Relaxed crystal structures

RbBe4As3 (P4/mmm), relaxed in r2SCAN:
{"group": "P4/mmm", "cell": {"a": 3.781, "c": 10.071}, "sites": [["Rb", "1a", 0, 0, 0], ["Be", "4i", 0, 0.5, 0.3541], ["As", "1b", 0, 0, 0.5], ["As", "2h", 0.5, 0.5, 0.2329]]}

RbZn4As3 (P4/mmm), relaxed in r2SCAN:
{"group": "P4/mmm", "cell": {"a": 4.147, "c": 10.429}, "sites": [["Rb", "1a", 0, 0, 0], ["Zn", "4i", 0, 0.5, 0.3426], ["As", "1b", 0, 0, 0.5], ["As", "2h", 0.5, 0.5, 0.2109]]}

RbMg4Sb3 (P4/mmm), relaxed in r2SCAN:
{"group": "P4/mmm", "cell": {"a": 4.715, "c": 11.291}, "sites": [["Rb", "1a", 0, 0, 0], ["Mg", "4i", 0, 0.5, 0.3383], ["Sb", "1b", 0, 0, 0.5], ["Sb", "2h", 0.5, 0.5, 0.202]]}

RbMg4BiAs2 (P4/mmm), relaxed in r2SCAN:
{"group": "P4/mmm", "cell": {"a": 4.566, "c": 10.995}, "sites": [["Rb", "1a", 0, 0, 0], ["Mg", "4i", 0, 0.5, 0.3259], ["Bi", "1b", 0, 0, 0.5], ["As", "2h", 0.5, 0.5, 0.2056]]}

RbAgC2 (P4/mmm), relaxed in r2SCAN:
{"group": "P4/mmm", "cell": {"a": 4.497, "c": 5.293}, "sites": [["Rb", "1d", 0.5, 0.5, 0.5], ["Ag", "1a", 0, 0, 0], ["C", "2g", 0, 0, 0.3829]]}

Rb2MgCdF6 (P4/mmm), relaxed in r2SCAN:
{"group": "P4/mmm", "cell": {"a": 4.273, "c": 8.436}, "sites": [["Rb", "2h", 0.5, 0.5, 0.2403], ["Mg", "1a", 0, 0, 0], ["Cd", "1b", 0, 0, 0.5], ["F", "2f", 0, 0.5, 0], ["F", "2e", 0, 0.5, 0.5], ["F", "2g", 0, 0, 0.2302]]}

Rb3CdF5 (P4/mmm), relaxed in r2SCAN:
{"group": "P4/mmm", "cell": {"a": 4.341, "c": 9.817}, "sites": [["Cd", "1a", 0, 0, 0], ["Rb", "2h", 0.5, 0.5, 0.2135], ["Rb", "1b", 0, 0, 0.5], ["F", "2f", 0, 0.5, 0], ["F", "2g", 0, 0, 0.2269], ["F", "1d", 0.5, 0.5, 0.5]]}

Rb3ZnF5 (P4/mmm), relaxed in r2SCAN:
{"group": "P4/mmm", "cell": {"a": 4.099, "c": 9.656}, "sites": [["Zn", "1a", 0, 0, 0], ["Rb", "2h", 0.5, 0.5, 0.2086], ["Rb", "1b", 0, 0, 0.5], ["F", "2f", 0, 0.5, 0], ["F", "2g", 0, 0, 0.2098], ["F", "1d", 0.5, 0.5, 0.5]]}

Rb3HgF5 (P4/mmm), relaxed in r2SCAN:
{"group": "P4/mmm", "cell": {"a": 4.459, "c": 9.858}, "sites": [["Hg", "1a", 0, 0, 0], ["Rb", "2h", 0.5, 0.5, 0.2132], ["Rb", "1b", 0, 0, 0.5], ["F", "2f", 0, 0.5, 0], ["F", "2g", 0, 0, 0.2324], ["F", "1d", 0.5, 0.5, 0.5]]}

Rb3HgClF4 (P4/mmm), relaxed in r2SCAN:
{"group": "P4/mmm", "cell": {"a": 4.627, "c": 10.091}, "sites": [["Hg", "1a", 0, 0, 0], ["Rb", "2h", 0.5, 0.5, 0.1841], ["Rb", "1b", 0, 0, 0.5], ["F", "2f", 0, 0.5, 0], ["F", "2g", 0, 0, 0.2204], ["Cl", "1d", 0.5, 0.5, 0.5]]}

Rb2KCdF5 (P4/mmm), relaxed in PBE0:
{"group": "P4/mmm", "cell": {"a": 4.366, "c": 9.626}, "sites": [["Cd", "1a", 0, 0, 0], ["Rb", "2h", 0.5, 0.5, 0.2174], ["K", "1b", 0, 0, 0.5], ["F", "2f", 0, 0.5, 0], ["F", "2g", 0, 0, 0.2336], ["F", "1d", 0.5, 0.5, 0.5]]}

Rb2KCdF5 (P4/mmm), relaxed in r2SCAN:
{"group": "P4/mmm", "cell": {"a": 4.333, "c": 9.581}, "sites": [["Cd", "1a", 0, 0, 0], ["Rb", "2h", 0.5, 0.5, 0.2159], ["K", "1b", 0, 0, 0.5], ["F", "2f", 0, 0.5, 0], ["F", "2g", 0, 0, 0.2338], ["F", "1d", 0.5, 0.5, 0.5]]}
